Relaxed crystal structures

Tb3Fe5O12 (Ia-3d), relaxed in r2SCAN+U:
{"group": "Ia-3d", "cell": {"a": 12.414}, "sites": [["Tb", "24c", 0.125, 0, 0.25], ["Fe", "16a", 0, 0, 0], ["Fe", "24d", 0.375, 0, 0.25], ["O", "96h", -0.0272, 0.0567, 0.1505]]}

Li2FeO3 (Fddd), relaxed in r2SCAN+U:
{"group": "Fddd", "origin": 2, "cell": {"a": 5.656, "b": 8.713, "c": 16.684}, "sites": [["Li", "16g", 0.125, 0.125, 0.0429], ["Li", "16g", 0.125, 0.125, 0.8773], ["Fe", "16g", 0.125, 0.125, 0.7107], ["O", "16e", 0.8458, 0.125, 0.125], ["O", "32h", 0.6401, 0.3691, 0.0355]]}

Li2FeO3 (Fddd), relaxed in HSE06:
{"group": "Fddd", "origin": 2, "cell": {"a": 5.617, "b": 8.814, "c": 16.525}, "sites": [["Li", "16g", 0.125, 0.125, 0.0432], ["Li", "16g", 0.125, 0.125, 0.8775], ["Fe", "16g", 0.125, 0.125, 0.7109], ["O", "16e", 0.8439, 0.125, 0.125], ["O", "32h", 0.6418, 0.3683, 0.0349]]}

Li4Fe3O8 (P4132), relaxed in r2SCAN+U:
{"group": "P4_132", "cell": {"a": 8.225}, "sites": [["Li", "4b", 0.875, 0.875, 0.875], ["Li", "12d", 0.125, 0.1317, 0.3817], ["Fe", "12d", 0.125, 0.8717, 0.1217], ["O", "8c", 0.1179, 0.1179, 0.1179], ["O", "24e", 0.1275, 0.9019, 0.8833]]}

Li4Ge3O8 (P4132), no spin, relaxed in r2SCAN+U:
{"group": "P4_132", "cell": {"a": 8.158}, "sites": [["Li", "4b", 0.875, 0.875, 0.875], ["Li", "12d", 0.125, 0.1379, 0.3879], ["Ge", "12d", 0.125, 0.8732, 0.1232], ["O", "8c", 0.1178, 0.1178, 0.1178], ["O", "24e", 0.1318, 0.8969, 0.8955]]}

LiFeO3 (Fddd), relaxed in r2SCAN+U:
{"group": "Fddd", "origin": 2, "cell": {"a": 5.783, "b": 7.693, "c": 17.162}, "sites": [["Li", "16g", 0.125, 0.125, 0.0514], ["Fe", "16g", 0.125, 0.125, 0.7064], ["O", "16e", 0.8333, 0.125, 0.125], ["O", "32h", 0.6351, 0.3625, 0.0273]]}

Li7Fe4O12 (P1), relaxed in r2SCAN+U:
{"group": "P1", "cell": {"a": 5.053, "b": 5.149, "c": 8.852, "alpha": 100.27, "beta": 99.69, "gamma": 112.33}, "sites": [["Li", "1a", 0, 0, 0], ["Li", "1a", 0.0772, 0.5706, 0.1532], ["Li", "1a", 0.1607, 0.1641, 0.3316], ["Li", "1a", 0.5815, 0.0774, 0.1606], ["Li", "1a", 0.7287, 0.2656, 0.5108], ["Li", "1a", 0.8411, 0.838, 0.6688], ["Li", "1a", 0.9212, 0.4005, 0.823], ["Fe", "1a", 0.2437, 0.7383, 0.4937], ["Fe", "1a", 0.4144, 0.9116, 0.831], ["Fe", "1a", 0.4969, 0.4843, 0.9825], ["Fe", "1a", 0.6622, 0.6612, 0.3236], ["O", "1a", 0.0039, 0.9394, 0.479], ["O", "1a", 0.0989, 0.6156, 0.6587], ["O", "1a", 0.1866, 0.171, 0.8433], ["O", "1a", 0.2618, 0.7481, 0.9807], ["O", "1a", 0.3606, 0.3572, 0.1592], ["O", "1a", 0.4202, 0.9015, 0.3459], ["O", "1a", 0.4829, 0.5244, 0.4771], ["O", "1a", 0.5574, 0.028, 0.6604], ["O", "1a", 0.6584, 0.6647, 0.8457], ["O", "1a", 0.7274, 0.2293, 0.9825], ["O", "1a", 0.8063, 0.7985, 0.1623], ["O", "1a", 0.9311, 0.4313, 0.3451]]}

Li2FeO3 (Fdd2), relaxed in r2SCAN+U:
{"group": "Fdd2", "cell": {"a": 5.762, "b": 8.216, "c": 17.278}, "sites": [["Li", "8a", 0, 0, 0.045], ["Li", "8a", 0, 0, 0.2074], ["Li", "8a", 0, 0, 0.3803], ["Li", "8a", 0, 0, 0.8822], ["Fe", "8a", 0, 0, 0.7131], ["Fe", "8a", 0, 0, 0.5456], ["O", "16b", 0.226, 0.0025, 0.6336], ["O", "16b", 0.2355, 0.0048, 0.7872], ["O", "16b", 0.0028, 0.2269, 0.7155]]}

Li2FeO3 (Fdd2), relaxed in HSE06:
{"group": "Fdd2", "cell": {"a": 5.752, "b": 8.182, "c": 17.264}, "sites": [["Li", "8a", 0, 0, 0.045], ["Li", "8a", 0, 0, 0.2086], ["Li", "8a", 0, 0, 0.3826], ["Li", "8a", 0, 0, 0.8832], ["Fe", "8a", 0, 0, 0.7141], ["Fe", "8a", 0, 0, 0.5471], ["O", "16b", 0.2236, 0.0027, 0.6353], ["O", "16b", 0.2333, 0.0054, 0.7875], ["O", "16b", 0.0027, 0.2252, 0.7168]]}

Li2TiO3 (C2/m), no spin, relaxed in r2SCAN+U:
{"group": "C2/m", "cell": {"a": 5.072, "b": 8.75, "c": 5.077, "beta": 109.88}, "sites": [["Li", "2a", 0, 0, 0], ["Li", "2d", 0, 0.5, 0.5], ["Li", "4g", 0, 0.3405, 0], ["Ti", "4h", 0, 0.1677, 0.5], ["O", "4i", 0.2207, 0, 0.7318], ["O", "8j", 0.2451, 0.178, 0.2732]]}
